Relaxed structures: GaSb/In0.3125Al0.6875As0.6875Sb0.3125 on GaSb(001)

Each layer is strained to the substrate's lattice, and an alloy is one quasirandom cell.

A superlattice of the two layers (Al16As18Ga24In8Sb30), relaxed in r2SCAN:
96
Lattice="8.6394 0 0 0 8.6394 0 0 0 35.6254" pbc="T T T"
Ga 8.606 0.024 0.672
Ga 8.602 4.284 0.702
Ga 4.324 0.117 0.76
Ga 4.327 4.196 0.799
Sb 2.127 0.019 2.232
Sb 6.488 0.035 2.274
Sb 2.124 4.292 2.253
Sb 6.49 4.276 2.302
Ga 2.123 2.152 3.802
Ga 2.148 6.479 3.755
Ga 6.476 6.481 3.771
Ga 6.504 2.149 3.85
Sb 4.303 2.156 5.322
Sb 4.309 6.479 5.303
Sb 8.637 6.479 5.313
Sb 0.006 2.155 5.378
Ga 4.314 8.634 6.849
Ga 0.002 4.331 6.874
Ga 4.314 4.321 6.853
Ga 0.002 8.623 6.872
Sb 2.163 4.324 8.404
Sb 6.473 4.323 8.399
Sb 2.163 8.634 8.392
Sb 6.473 8.635 8.387
Ga 2.162 2.152 9.929
Ga 6.479 2.152 9.929
Ga 2.163 6.488 9.93
Ga 6.477 6.487 9.93
Sb 0.002 2.147 11.467
Sb 4.32 2.149 11.469
Sb 0.004 6.492 11.46
Sb 4.318 6.493 11.458
Ga 0.008 4.324 12.976
Ga 4.318 4.33 12.969
Ga 0.006 8.635 13.027
Ga 4.319 8.632 13.02
Sb 2.169 4.33 14.507
Sb 6.478 4.338 14.483
Sb 2.169 8.632 14.573
Sb 6.478 8.625 14.557
Ga 6.468 2.193 16.012
Ga 2.184 2.189 16.061
Ga 6.489 6.448 16.085
Ga 2.169 6.453 16.098
Sb 8.622 2.259 17.518
Sb 4.353 2.246 17.584
Sb 0.003 6.402 17.624
Sb 4.336 6.397 17.634
In 8.61 0.063 19.205
Al 8.633 4.278 19.216
In 4.371 0.024 19.267
Al 4.352 4.299 19.262
As 2.149 4.208 20.52
As 6.521 4.298 20.622
As 2.145 0.122 20.68
As 6.522 0.028 20.83
Al 2.146 2.194 22.008
Al 6.599 6.436 21.995
In 2.084 6.455 21.975
Al 6.514 2.214 22.082
As 4.29 2.213 23.343
As 0.047 2.201 23.413
Sb 4.42 6.468 23.487
As 8.562 6.458 23.499
Al 8.637 0.028 24.748
Al 4.332 0.173 24.776
Al 0.091 4.311 24.82
Al 4.227 4.19 24.855
As 2.167 4.372 26.236
Sb 6.482 0.149 26.324
Sb 6.48 4.188 26.257
Sb 2.172 8.574 26.296
Al 2.269 6.333 27.776
In 6.372 6.451 27.848
In 2.149 2.267 27.863
Al 6.486 2.214 27.984
As 4.4 2.266 29.331
As 8.553 2.284 29.324
Sb 0.103 6.37 29.334
As 4.2 6.348 29.355
In 4.308 0.007 30.765
In 8.637 0.115 30.802
Al 4.325 4.284 30.779
Al 8.619 4.195 30.851
As 2.161 4.156 32.104
As 6.47 4.292 32.182
As 6.473 0.004 32.318
As 2.158 0.13 32.283
In 2.062 6.422 33.518
Al 6.565 6.441 33.524
Al 2.17 2.189 33.632
Al 6.459 2.177 33.599
As 8.622 2.173 34.92
As 4.324 2.176 34.96
Sb 4.396 6.458 35.035
As 8.531 6.455 35.015
